Relaxed structures from a DFT study of the etch step *Zr + *OH + HCl(g) → *Zr-Cl + H2O(g) (HCl turning OH into H2O; once the site has reacted with 1 HCl) on bare monoclinic ZrO2(-111)

They can include metastable forms and reference structures, such as a clean host or a free molecule. Learned potentials proposed many of the starting structures, and made any amorphous part.

A slab (ClHO72Zr36), relaxed in r2SCAN+rVV10 with the first 36 atoms held:
110
Lattice="11.9703 0 0 -4.9808 11.1149 0 0 0 22.5" pbc="T T F"
O 8.003 3.232 6
O 2.352 6.937 6
O -3.298 10.642 6
O 10.682 0.442 6.446
O 5.031 4.147 6.446
O -0.619 7.852 6.446
O 4.436 0.532 6.537
O -1.214 4.237 6.537
O 5.106 7.942 6.537
O 8.232 0.659 6.927
Zr 9.528 2.347 6.899
O 2.582 4.364 6.927
Zr 3.877 6.052 6.899
O -3.069 8.069 6.927
Zr -1.773 9.757 6.899
O 1.8 2.027 7.142
O 8.12 5.732 7.142
O 2.47 9.437 7.142
Zr 3.832 2.599 7.155
Zr -1.819 6.304 7.155
Zr 4.501 10.009 7.155
Zr 6.307 0.128 7.431
Zr 0.589 0.353 7.428
Zr 0.657 3.833 7.431
Zr 6.909 4.058 7.428
Zr 6.976 7.538 7.431
Zr 1.258 7.763 7.428
O 5.876 2.143 7.948
O 0.226 5.848 7.948
O 6.546 9.553 7.948
O -0.562 2.257 8.149
O 5.758 5.962 8.149
O 0.108 9.667 8.149
O 8.593 3.098 8.498
O 2.943 6.803 8.498
O -2.708 10.508 8.498
O 3.769 2.962 9.142
O -1.883 6.647 9.131
O 4.444 10.356 9.143
O 6.696 0.21 9.514
O 1.041 3.899 9.515
O 7.357 7.629 9.505
O 0.251 0.308 9.734
O 6.56 4.005 9.735
O 0.913 7.717 9.735
Zr 5.533 2.073 10.049
Zr -0.091 5.771 10.06
Zr 6.204 9.471 10.052
O 4.254 0.472 10.2
O 4.916 7.884 10.226
Zr -0.284 2.284 10.297
O -1.384 4.169 10.264
Zr 6.049 6 10.287
Zr 0.398 9.698 10.292
Zr 8.611 3.601 10.504
Zr 2.953 7.288 10.54
Zr -2.676 11.005 10.492
O 9.724 1.717 10.565
O 4.106 5.426 10.606
O -1.565 9.146 10.585
Zr -2.852 7.539 10.745
Zr 8.449 0.121 10.762
Zr 2.797 3.864 10.777
O 1.792 1.889 11.093
O 8.107 5.59 11.06
O 2.457 9.286 11.087
O 7.295 1.977 11.302
O 1.658 5.68 11.276
O -4.001 9.393 11.298
O -1.097 6.701 11.619
O 4.555 2.941 11.669
O 5.261 10.384 11.675
O 6.106 6.549 12.293
O 0.421 10.207 12.315
O -0.292 2.614 12.361
O 8.929 3.625 12.64
O -2.401 11.064 12.64
O 3.225 7.319 12.71
O 8.121 0.042 12.861
O 2.435 3.743 12.889
O -3.171 7.46 12.855
Zr 1.522 1.763 13.278
Zr 7.682 2.043 13.384
Zr 7.746 5.557 13.373
Zr 2.111 9.218 13.375
Zr -3.608 9.474 13.383
O 0.008 5.151 13.541
Zr 2.036 5.746 13.534
Zr 4.533 3.304 13.648
O 6.573 3.861 13.617
Zr -1.135 6.977 13.607
O 0.853 7.556 13.623
Zr 5.198 10.713 13.66
O 0.265 0.192 13.768
Zr -1.27 3.581 13.823
O 5.781 1.526 13.928
Zr 5.14 7.249 13.894
O 6.445 8.959 13.868
Zr -0.495 10.935 13.932
O 4.096 5.313 14.105
O 9.562 1.67 14.282
O -1.743 9.091 14.258
O 4.001 9.165 14.341
O 3.304 1.728 14.355
O -2.344 5.43 14.36
O 6.685 6.384 14.797
O 1.022 10.047 14.81
O 0.395 2.74 14.902
H 0.885 3.384 15.446
Cl 1.738 5.492 16.008

A slab (ClHO72Zr36), relaxed in r2SCAN+rVV10 with the first 36 atoms held:
110
Lattice="11.9703 0 0 -4.9808 11.1149 0 0 0 22.5" pbc="T T F"
O 8.003 3.232 6
O 2.352 6.937 6
O -3.298 10.642 6
O 10.682 0.442 6.446
O 5.031 4.147 6.446
O -0.619 7.852 6.446
O 4.436 0.532 6.537
O -1.214 4.237 6.537
O 5.106 7.942 6.537
O 8.232 0.659 6.927
Zr 9.528 2.347 6.899
O 2.582 4.364 6.927
Zr 3.877 6.052 6.899
O -3.069 8.069 6.927
Zr -1.773 9.757 6.899
O 1.8 2.027 7.142
O 8.12 5.732 7.142
O 2.47 9.437 7.142
Zr 3.832 2.599 7.155
Zr -1.819 6.304 7.155
Zr 4.501 10.009 7.155
Zr 6.307 0.128 7.431
Zr 0.589 0.353 7.428
Zr 0.657 3.833 7.431
Zr 6.909 4.058 7.428
Zr 6.976 7.538 7.431
Zr 1.258 7.763 7.428
O 5.876 2.143 7.948
O 0.226 5.848 7.948
O 6.546 9.553 7.948
O -0.562 2.257 8.149
O 5.758 5.962 8.149
O 0.108 9.667 8.149
O 8.593 3.098 8.498
O 2.943 6.803 8.498
O -2.708 10.508 8.498
O 3.775 2.949 9.14
O -1.868 6.668 9.136
O 4.44 10.38 9.144
O 6.703 0.215 9.517
O 1.045 3.915 9.511
O 7.358 7.628 9.511
O 0.247 0.313 9.734
O 6.555 4 9.739
O 0.917 7.717 9.744
Zr -0.107 5.774 10.049
Zr 5.551 2.058 10.052
Zr 6.185 9.499 10.08
O 4.253 0.471 10.194
O -1.404 4.184 10.19
O 4.913 7.879 10.196
Zr -0.29 2.295 10.29
Zr 6.045 6.004 10.28
Zr 0.407 9.71 10.292
Zr 8.608 3.613 10.5
Zr 2.967 7.313 10.522
Zr -2.675 11 10.494
O 9.742 1.743 10.618
O 4.085 5.423 10.595
O -1.548 9.131 10.604
Zr 2.809 3.842 10.748
Zr -2.855 7.539 10.745
Zr 8.489 0.11 10.815
O 8.093 5.608 11.044
O 1.78 1.882 11.077
O 2.454 9.305 11.095
O 7.302 1.97 11.314
O 1.641 5.674 11.299
O -3.985 9.393 11.278
O 4.557 2.932 11.675
O -1.089 6.634 11.676
O 5.222 10.35 11.684
O -0.225 2.855 12.318
O 6.05 6.498 12.299
O 0.432 10.239 12.311
O 8.894 3.69 12.625
O 3.241 7.323 12.65
O -2.373 11.068 12.641
O -3.196 7.468 12.843
O 8.144 0.061 12.948
O 2.449 3.74 12.857
Zr 1.502 1.775 13.249
Zr 7.663 2.088 13.384
Zr 7.724 5.575 13.358
Zr 2.019 5.753 13.381
Zr 2.115 9.241 13.381
Zr -3.637 9.48 13.355
O 0.229 0.197 13.483
O 6.526 3.885 13.631
O 0.88 7.563 13.642
Zr 4.5 3.305 13.658
Zr -1.143 7.02 13.651
Zr -1.294 3.599 13.828
O 6.426 8.932 13.8
O 5.749 1.549 13.938
O 0.115 5.201 13.941
Zr 5.115 7.266 13.903
Zr 5.185 10.709 13.852
Zr -0.502 10.952 13.921
O -1.744 9.067 14.24
O 3.278 1.743 14.348
O 9.529 1.828 14.258
O 3.894 5.348 14.265
O -2.351 5.463 14.33
O 3.965 9.089 14.356
O 6.649 6.38 14.794
O 1.002 10.049 14.808
O 0.274 2.56 14.89
H -0.036 1.828 15.46
Cl 5.91 10.982 16.23

A slab (ClHO72Zr36), relaxed in r2SCAN+rVV10 with the first 36 atoms held:
110
Lattice="11.9703 0 0 -4.9808 11.1149 0 0 0 22.5" pbc="T T F"
O 8.003 3.232 6
O 2.352 6.937 6
O -3.298 10.642 6
O 10.682 0.442 6.446
O 5.031 4.147 6.446
O -0.619 7.852 6.446
O 4.436 0.532 6.537
O -1.214 4.237 6.537
O 5.106 7.942 6.537
O 8.232 0.659 6.927
Zr 9.528 2.347 6.899
O 2.582 4.364 6.927
Zr 3.877 6.052 6.899
O -3.069 8.069 6.927
Zr -1.773 9.757 6.899
O 1.8 2.027 7.142
O 8.12 5.732 7.142
O 2.47 9.437 7.142
Zr 3.832 2.599 7.155
Zr -1.819 6.304 7.155
Zr 4.501 10.009 7.155
Zr 6.307 0.128 7.431
Zr 0.589 0.353 7.428
Zr 0.657 3.833 7.431
Zr 6.909 4.058 7.428
Zr 6.976 7.538 7.431
Zr 1.258 7.763 7.428
O 5.876 2.143 7.948
O 0.226 5.848 7.948
O 6.546 9.553 7.948
O -0.562 2.257 8.149
O 5.758 5.962 8.149
O 0.108 9.667 8.149
O 8.593 3.098 8.498
O 2.943 6.803 8.498
O -2.708 10.508 8.498
O 3.776 2.948 9.138
O -1.882 6.634 9.138
O 4.441 10.36 9.137
O 6.694 0.215 9.514
O 1.038 3.917 9.521
O 7.362 7.623 9.509
O 0.243 0.313 9.742
O 6.562 4.003 9.738
O 0.909 7.709 9.73
Zr -0.106 5.775 10.049
Zr 6.21 9.483 10.046
Zr 5.544 2.067 10.051
O 4.258 0.469 10.21
O 4.923 7.883 10.209
O -1.391 4.172 10.268
Zr 6.047 5.994 10.287
Zr 0.394 9.695 10.288
Zr -0.289 2.303 10.354
Zr 8.616 3.598 10.525
Zr 2.969 7.311 10.517
Zr -2.682 11.004 10.489
O 9.727 1.723 10.594
O 4.092 5.424 10.592
O -1.569 9.133 10.574
Zr 2.807 3.842 10.748
Zr 8.446 0.122 10.758
Zr -2.854 7.539 10.75
O 1.794 1.884 11.069
O 8.1 5.585 11.074
O 2.447 9.289 11.061
O 7.302 1.985 11.309
O 1.649 5.682 11.296
O -4.004 9.401 11.286
O -1.069 6.689 11.649
O 4.566 2.939 11.665
O 5.242 10.37 11.657
O 6.053 6.495 12.304
O 0.396 10.16 12.316
O -0.255 2.687 12.411
O -2.405 11.058 12.635
O 8.919 3.637 12.71
O 3.241 7.329 12.659
O 8.073 0.014 12.837
O 2.463 3.734 12.842
O -3.199 7.48 12.827
Zr 1.498 1.758 13.261
Zr 7.694 2.035 13.388
Zr 7.727 5.548 13.37
Zr 2.02 5.742 13.381
Zr 2.107 9.226 13.378
Zr -3.624 9.468 13.375
Zr 4.515 3.291 13.649
O 6.536 3.856 13.632
Zr -1.138 7.029 13.628
Zr 5.179 10.701 13.641
O 0.902 7.546 13.702
O 0.259 0.157 13.752
O 0.081 5.199 13.847
O 6.431 8.921 13.848
O 5.764 1.52 13.888
Zr 5.12 7.252 13.907
Zr -0.502 10.943 13.92
Zr -1.301 3.623 14.041
O 9.59 1.555 14.156
O 3.313 1.725 14.345
O 3.892 5.341 14.266
O -2.357 5.536 14.272
O -1.751 9.08 14.261
O 3.98 9.148 14.354
O 6.636 6.361 14.801
O 1.015 10.062 14.809
O 0.523 2.707 14.866
H 0.462 2.461 15.793
Cl 10.056 3.503 16.431

A slab (ClHO72Zr36), relaxed in r2SCAN+rVV10 with the first 36 atoms held:
110
Lattice="11.9703 0 0 -4.9808 11.1149 0 0 0 25" pbc="T T F"
O 8.003 3.232 6
O 2.352 6.937 6
O -3.298 10.642 6
O 10.682 0.442 6.446
O 5.031 4.147 6.446
O -0.619 7.852 6.446
O 4.436 0.532 6.537
O -1.214 4.237 6.537
O 5.106 7.942 6.537
O 8.232 0.659 6.927
Zr 9.528 2.347 6.899
O 2.582 4.364 6.927
Zr 3.877 6.052 6.899
O -3.069 8.069 6.927
Zr -1.773 9.757 6.899
O 1.8 2.027 7.142
O 8.12 5.732 7.142
O 2.47 9.437 7.142
Zr 3.832 2.599 7.155
Zr -1.819 6.304 7.155
Zr 4.501 10.009 7.155
Zr 6.307 0.128 7.431
Zr 0.589 0.353 7.428
Zr 0.657 3.833 7.431
Zr 6.909 4.058 7.428
Zr 6.976 7.538 7.431
Zr 1.258 7.763 7.428
O 5.876 2.143 7.948
O 0.226 5.848 7.948
O 6.546 9.553 7.948
O -0.562 2.257 8.149
O 5.758 5.962 8.149
O 0.108 9.667 8.149
O 8.593 3.098 8.498
O 2.943 6.803 8.498
O -2.708 10.508 8.498
O 3.769 2.962 9.142
O -1.883 6.647 9.131
O 4.443 10.356 9.143
O 6.696 0.21 9.514
O 1.041 3.899 9.515
O 7.357 7.629 9.505
O 0.251 0.307 9.734
O 6.56 4.005 9.735
O 0.913 7.717 9.735
Zr 5.533 2.073 10.049
Zr -0.091 5.771 10.06
Zr 6.204 9.471 10.052
O 4.254 0.472 10.2
O 4.916 7.884 10.226
Zr -0.284 2.284 10.297
O -1.384 4.169 10.263
Zr 6.049 6 10.287
Zr 0.398 9.698 10.292
Zr 8.611 3.601 10.504
Zr 2.953 7.288 10.54
Zr -2.676 11.005 10.492
O 9.724 1.717 10.565
O 4.106 5.426 10.606
O -1.565 9.146 10.585
Zr -2.852 7.539 10.745
Zr 8.449 0.121 10.762
Zr 2.796 3.864 10.777
O 1.792 1.889 11.093
O 8.107 5.591 11.06
O 2.457 9.286 11.087
O 7.295 1.977 11.302
O 1.658 5.68 11.277
O -4.001 9.393 11.298
O -1.097 6.701 11.619
O 4.555 2.94 11.669
O 5.261 10.384 11.675
O 6.106 6.549 12.294
O 0.421 10.207 12.315
O -0.292 2.614 12.361
O 8.929 3.625 12.64
O -2.401 11.064 12.64
O 3.224 7.319 12.71
O 8.121 0.041 12.862
O 2.435 3.743 12.889
O -3.17 7.46 12.856
Zr 1.522 1.763 13.278
Zr 7.682 2.043 13.384
Zr 7.746 5.557 13.374
Zr 2.111 9.218 13.375
Zr -3.608 9.474 13.383
O 0.007 5.151 13.542
Zr 2.036 5.746 13.534
Zr 4.533 3.304 13.648
O 6.573 3.861 13.618
Zr -1.135 6.976 13.607
O 0.853 7.555 13.623
Zr 5.198 10.712 13.66
O 0.265 0.192 13.767
Zr -1.27 3.58 13.823
O 5.781 1.526 13.928
Zr 5.14 7.249 13.894
O 6.445 8.959 13.868
Zr -0.496 10.934 13.932
O 4.096 5.314 14.105
O 9.561 1.671 14.282
O -1.743 9.092 14.258
O 4.001 9.164 14.341
O 3.304 1.727 14.355
O -2.345 5.43 14.36
O 6.685 6.384 14.798
O 1.022 10.046 14.81
O 0.394 2.74 14.903
H 0.884 3.384 15.446
Cl 1.739 5.49 16.008

A slab (Cl2H2O72Zr36), relaxed in r2SCAN+rVV10 with the first 36 atoms held:
112
Lattice="11.9703 0 0 -4.9808 11.1149 0 0 0 25" pbc="T T F"
O 8.003 3.232 6
O 2.352 6.937 6
O -3.298 10.642 6
O 10.682 0.442 6.446
O 5.031 4.147 6.446
O -0.619 7.852 6.446
O 4.436 0.532 6.537
O -1.214 4.237 6.537
O 5.106 7.942 6.537
O 8.232 0.659 6.927
Zr 9.528 2.347 6.899
O 2.582 4.364 6.927
Zr 3.877 6.052 6.899
O -3.069 8.069 6.927
Zr -1.773 9.757 6.899
O 1.8 2.027 7.142
O 8.12 5.732 7.142
O 2.47 9.437 7.142
Zr 3.832 2.599 7.155
Zr -1.819 6.304 7.155
Zr 4.501 10.009 7.155
Zr 6.307 0.128 7.431
Zr 0.589 0.353 7.428
Zr 0.657 3.833 7.431
Zr 6.909 4.058 7.428
Zr 6.976 7.538 7.431
Zr 1.258 7.763 7.428
O 5.876 2.143 7.948
O 0.226 5.848 7.948
O 6.546 9.553 7.948
O -0.562 2.257 8.149
O 5.758 5.962 8.149
O 0.108 9.667 8.149
O 8.593 3.098 8.498
O 2.943 6.803 8.498
O -2.708 10.508 8.498
O 3.773 2.968 9.139
O -1.882 6.656 9.133
O 4.446 10.364 9.138
O 6.694 0.211 9.513
O 1.042 3.904 9.513
O 7.362 7.629 9.507
O 0.249 0.305 9.739
O 6.563 4.009 9.734
O 0.912 7.718 9.737
Zr 5.532 2.074 10.048
Zr -0.094 5.774 10.059
Zr 6.208 9.469 10.054
O 4.253 0.472 10.201
O -1.39 4.172 10.238
O 4.914 7.882 10.206
Zr -0.285 2.287 10.291
Zr 6.051 6.005 10.286
Zr 0.398 9.701 10.295
Zr 8.613 3.605 10.502
Zr 2.953 7.293 10.54
Zr -2.677 10.991 10.493
O 9.733 1.717 10.585
O 4.109 5.431 10.61
O -1.562 9.142 10.586
Zr 8.447 0.119 10.754
Zr 2.8 3.876 10.767
Zr -2.854 7.542 10.758
O 1.804 1.887 11.072
O 8.108 5.592 11.068
O 2.453 9.29 11.084
O 7.297 1.981 11.299
O 1.655 5.683 11.279
O -4 9.391 11.311
O -1.099 6.691 11.633
O 4.557 2.945 11.663
O 5.228 10.345 11.662
O -0.257 2.697 12.341
O 6.114 6.583 12.288
O 0.425 10.212 12.32
O 8.95 3.626 12.64
O -2.381 11.062 12.647
O 3.225 7.323 12.702
O 8.122 0.048 12.86
O 2.442 3.751 12.877
O -3.175 7.476 12.869
Zr 1.551 1.77 13.22
Zr 7.686 2.046 13.379
Zr 7.752 5.571 13.374
Zr 2.112 9.217 13.376
Zr -3.605 9.49 13.419
Zr 2.043 5.745 13.538
O 0.216 0.234 13.557
Zr 4.545 3.315 13.64
O 6.584 3.869 13.593
O 0.023 5.143 13.601
Zr -1.132 6.985 13.62
O 0.865 7.547 13.648
Zr 5.191 10.718 13.637
Zr -1.269 3.576 13.819
O 5.795 1.536 13.938
Zr 5.143 7.261 13.892
O 6.455 8.987 13.912
Zr -0.489 10.938 13.942
O 4.109 5.327 14.092
O -1.704 9.069 14.236
O 3.319 1.746 14.325
O 9.578 1.673 14.278
O 3.999 9.158 14.332
O -2.344 5.432 14.358
O 6.685 6.388 14.795
O 1.033 10.052 14.814
O 0.414 2.639 14.943
H 0.909 3.332 15.426
H 0.848 1.033 15.935
Cl 1.789 5.368 16.014
Cl -3.623 11.019 16.38

A slab (Cl2H2O72Zr36), relaxed in r2SCAN+rVV10 with the first 36 atoms held:
112
Lattice="11.9703 0 0 -4.9808 11.1149 0 0 0 25" pbc="T T F"
O 8.003 3.232 6
O 2.352 6.937 6
O -3.298 10.642 6
O 10.682 0.442 6.446
O 5.031 4.147 6.446
O -0.619 7.852 6.446
O 4.436 0.532 6.537
O -1.214 4.237 6.537
O 5.106 7.942 6.537
O 8.232 0.659 6.927
Zr 9.528 2.347 6.899
O 2.582 4.364 6.927
Zr 3.877 6.052 6.899
O -3.069 8.069 6.927
Zr -1.773 9.757 6.899
O 1.8 2.027 7.142
O 8.12 5.732 7.142
O 2.47 9.437 7.142
Zr 3.832 2.599 7.155
Zr -1.819 6.304 7.155
Zr 4.501 10.009 7.155
Zr 6.307 0.128 7.431
Zr 0.589 0.353 7.428
Zr 0.657 3.833 7.431
Zr 6.909 4.058 7.428
Zr 6.976 7.538 7.431
Zr 1.258 7.763 7.428
O 5.876 2.143 7.948
O 0.226 5.848 7.948
O 6.546 9.553 7.948
O -0.562 2.257 8.149
O 5.758 5.962 8.149
O 0.108 9.667 8.149
O 8.593 3.098 8.498
O 2.943 6.803 8.498
O -2.708 10.508 8.498
O 3.773 2.969 9.139
O -1.882 6.656 9.133
O 4.446 10.364 9.138
O 6.694 0.211 9.513
O 1.042 3.904 9.513
O 7.362 7.629 9.507
O 0.249 0.305 9.739
O 6.563 4.009 9.734
O 0.912 7.718 9.736
Zr 5.532 2.074 10.048
Zr -0.094 5.774 10.059
Zr 6.207 9.469 10.054
O 4.253 0.472 10.2
O -1.39 4.172 10.237
O 4.914 7.881 10.205
Zr -0.285 2.288 10.292
Zr 6.051 6.006 10.286
Zr 0.398 9.701 10.295
Zr 8.613 3.605 10.502
Zr 2.953 7.293 10.54
Zr -2.677 10.992 10.492
O 9.733 1.717 10.586
O 4.109 5.431 10.61
O -1.562 9.141 10.585
Zr 8.447 0.119 10.755
Zr 2.8 3.876 10.767
Zr -2.854 7.542 10.757
O 1.804 1.887 11.072
O 8.107 5.592 11.068
O 2.453 9.29 11.084
O 7.297 1.982 11.3
O 1.655 5.683 11.28
O -4 9.392 11.31
O -1.099 6.69 11.633
O 4.557 2.944 11.663
O 5.227 10.344 11.661
O -0.256 2.7 12.341
O 6.114 6.583 12.288
O 0.425 10.212 12.32
O 8.949 3.627 12.639
O -2.379 11.063 12.645
O 3.225 7.323 12.702
O 8.122 0.048 12.861
O 2.442 3.75 12.877
O -3.174 7.477 12.868
Zr 1.552 1.769 13.218
Zr 7.686 2.046 13.379
Zr 7.751 5.572 13.374
Zr 2.112 9.218 13.375
Zr -3.607 9.491 13.416
O 0.216 0.235 13.547
Zr 2.042 5.745 13.538
Zr 4.544 3.314 13.641
O 6.584 3.869 13.594
O 0.021 5.143 13.602
Zr -1.133 6.985 13.62
O 0.864 7.548 13.645
Zr 5.191 10.718 13.638
Zr -1.271 3.577 13.818
O 5.795 1.536 13.938
Zr 5.142 7.262 13.892
O 6.454 8.988 13.91
Zr -0.49 10.937 13.943
O 4.108 5.326 14.091
O -1.708 9.075 14.239
O 3.318 1.744 14.327
O 9.578 1.674 14.277
O 3.999 9.158 14.332
O -2.345 5.432 14.358
O 6.685 6.39 14.795
O 1.033 10.05 14.813
O 0.412 2.639 14.946
H 0.908 3.332 15.429
H 0.795 1.091 15.923
Cl 1.786 5.374 16.012
Cl -3.717 11.069 16.408

A slab (Cl2O71Zr36), relaxed in r2SCAN+rVV10 with the first 36 atoms held:
109
Lattice="11.9703 0 0 -4.9808 11.1149 0 0 0 25" pbc="T T F"
O 8 3.23 6
O 2.35 6.94 6
O -3.3 10.64 6
O 10.68 0.44 6.45
O 5.03 4.15 6.45
O -0.62 7.85 6.45
O 4.44 0.53 6.54
O -1.21 4.24 6.54
O 5.11 7.94 6.54
O 8.23 0.66 6.93
Zr 9.53 2.35 6.9
O 2.58 4.36 6.93
Zr 3.88 6.05 6.9
O -3.07 8.07 6.93
Zr -1.77 9.76 6.9
O 1.8 2.03 7.14
O 8.12 5.73 7.14
O 2.47 9.44 7.14
Zr 3.83 2.6 7.16
Zr -1.82 6.3 7.16
Zr 4.5 10.01 7.16
Zr 6.31 0.13 7.43
Zr 0.59 0.35 7.43
Zr 0.66 3.83 7.43
Zr 6.91 4.06 7.43
Zr 6.98 7.54 7.43
Zr 1.26 7.76 7.43
O 5.88 2.14 7.95
O 0.23 5.85 7.95
O 6.55 9.55 7.95
O -0.56 2.26 8.15
O 5.76 5.96 8.15
O 0.11 9.67 8.15
O 8.59 3.1 8.5
O 2.94 6.8 8.5
O -2.71 10.51 8.5
O 3.776 2.966 9.13
O -1.877 6.645 9.14
O 4.445 10.381 9.143
O 6.701 0.211 9.516
O 1.041 3.915 9.518
O 7.366 7.63 9.509
O 0.245 0.318 9.74
O 6.553 4.008 9.739
O 0.919 7.721 9.737
Zr -0.104 5.776 10.047
Zr 6.206 9.487 10.045
Zr 5.557 2.064 10.057
O 4.254 0.465 10.171
O 4.918 7.885 10.177
Zr -0.293 2.31 10.335
O -1.389 4.174 10.257
Zr 6.056 6.002 10.299
Zr 0.398 9.705 10.288
Zr 8.593 3.602 10.522
Zr 2.974 7.326 10.52
Zr -2.673 11 10.482
O 9.747 1.731 10.609
O 4.108 5.427 10.638
O -1.561 9.134 10.59
Zr 2.812 3.848 10.736
Zr 8.442 0.146 10.785
Zr -2.859 7.534 10.756
O 1.776 1.884 11.079
O 8.108 5.596 11.061
O 2.459 9.309 11.082
O 7.309 1.985 11.3
O 1.655 5.69 11.29
O -3.998 9.402 11.291
O 4.491 2.864 11.639
O -1.063 6.685 11.649
O 5.238 10.355 11.664
O 6.113 6.622 12.29
O 0.428 10.225 12.31
O -0.213 2.775 12.438
O -2.363 11.072 12.618
O 8.953 3.653 12.657
O 3.258 7.348 12.652
O 2.463 3.744 12.849
O -3.181 7.478 12.846
O 8.096 0.072 12.886
Zr 1.565 1.751 13.23
O 6.461 3.928 13.239
Zr 7.728 5.55 13.401
Zr 2.029 5.759 13.372
Zr 2.135 9.258 13.376
Zr -3.595 9.474 13.371
Zr 7.71 2.095 13.48
Zr 4.529 3.336 13.605
Zr -1.109 7.044 13.62
Zr 5.222 10.719 13.637
O 0.298 0.194 13.67
O 0.92 7.569 13.69
O 0.106 5.195 13.85
O 5.785 1.596 13.937
Zr -1.349 3.619 13.914
Zr 5.133 7.285 13.89
O 6.482 8.955 13.928
Zr -0.472 10.978 13.921
O 9.765 1.579 14.065
O 3.913 5.363 14.235
O -1.716 9.103 14.246
O 3.324 1.729 14.32
O -2.301 5.538 14.278
O 4.003 9.159 14.343
O 6.611 6.331 14.805
O 1.04 10.091 14.807
Cl 0.483 2.687 15.497
Cl 8.225 3.382 15.657

A slab (Cl2O71Zr36), relaxed in r2SCAN+rVV10 with the first 36 atoms held:
109
Lattice="11.9703 0 0 -4.9808 11.1149 0 0 0 25" pbc="T T F"
O 8.003 3.232 6
O 2.352 6.937 6
O -3.298 10.642 6
O 10.682 0.442 6.446
O 5.031 4.147 6.446
O -0.619 7.852 6.446
O 4.436 0.532 6.537
O -1.214 4.237 6.537
O 5.106 7.942 6.537
O 8.232 0.659 6.927
Zr 9.528 2.347 6.899
O 2.582 4.364 6.927
Zr 3.877 6.052 6.899
O -3.069 8.069 6.927
Zr -1.773 9.757 6.899
O 1.8 2.027 7.142
O 8.12 5.732 7.142
O 2.47 9.437 7.142
Zr 3.832 2.599 7.155
Zr -1.819 6.304 7.155
Zr 4.501 10.009 7.155
Zr 6.307 0.128 7.431
Zr 0.589 0.353 7.428
Zr 0.657 3.833 7.431
Zr 6.909 4.058 7.428
Zr 6.976 7.538 7.431
Zr 1.258 7.763 7.428
O 5.876 2.143 7.948
O 0.226 5.848 7.948
O 6.546 9.553 7.948
O -0.562 2.257 8.149
O 5.758 5.962 8.149
O 0.108 9.667 8.149
O 8.593 3.098 8.498
O 2.943 6.803 8.498
O -2.708 10.508 8.498
O 3.774 2.941 9.14
O -1.876 6.652 9.135
O 4.436 10.38 9.145
O 6.703 0.213 9.519
O 1.04 3.908 9.514
O 7.356 7.628 9.511
O 0.248 0.319 9.734
O 6.555 3.998 9.738
O 0.918 7.719 9.742
Zr -0.107 5.777 10.049
Zr 5.555 2.054 10.052
Zr 6.179 9.502 10.086
O 4.253 0.471 10.199
O -1.392 4.179 10.244
O 4.912 7.878 10.2
Zr -0.29 2.294 10.31
Zr 6.046 6.004 10.278
Zr 0.409 9.712 10.291
Zr 8.602 3.609 10.498
Zr 2.966 7.312 10.519
Zr -2.675 10.991 10.482
O 9.741 1.748 10.613
O 4.085 5.42 10.584
O -1.554 9.132 10.584
Zr 2.815 3.843 10.743
Zr -2.86 7.542 10.743
Zr 8.501 0.104 10.829
O 8.09 5.607 11.041
O 1.78 1.877 11.081
O 2.455 9.304 11.101
O 7.306 1.97 11.319
O 1.638 5.667 11.29
O -3.99 9.398 11.284
O 4.562 2.933 11.672
O -1.09 6.663 11.66
O 5.233 10.363 11.682
O 6.041 6.492 12.296
O 0.42 10.223 12.312
O -0.237 2.757 12.405
O 8.887 3.697 12.627
O 3.224 7.295 12.636
O -2.382 11.059 12.629
O 2.449 3.727 12.848
O -3.202 7.468 12.84
O 8.15 0.059 12.964
Zr 1.544 1.733 13.229
Zr 7.66 2.079 13.394
Zr 7.707 5.582 13.361
Zr 2.008 5.741 13.375
Zr 2.111 9.228 13.378
Zr -3.647 9.478 13.366
O 0.248 0.201 13.611
O 6.524 3.884 13.63
Zr -1.148 7.02 13.637
Zr 4.506 3.303 13.655
O 0.88 7.555 13.671
Zr -1.353 3.62 13.831
O 0.067 5.209 13.831
O 6.417 8.928 13.794
O 5.758 1.544 13.941
Zr 5.097 7.257 13.9
Zr 5.183 10.703 13.92
Zr -0.496 10.939 13.93
O -1.75 9.074 14.24
O 3.305 1.721 14.33
O 9.527 1.848 14.274
O 3.887 5.338 14.26
O -2.37 5.473 14.338
O 3.947 9.05 14.319
O 6.638 6.381 14.795
O 1.008 10.048 14.811
Cl 0.469 2.715 15.438
Cl 5.579 10.786 16.307
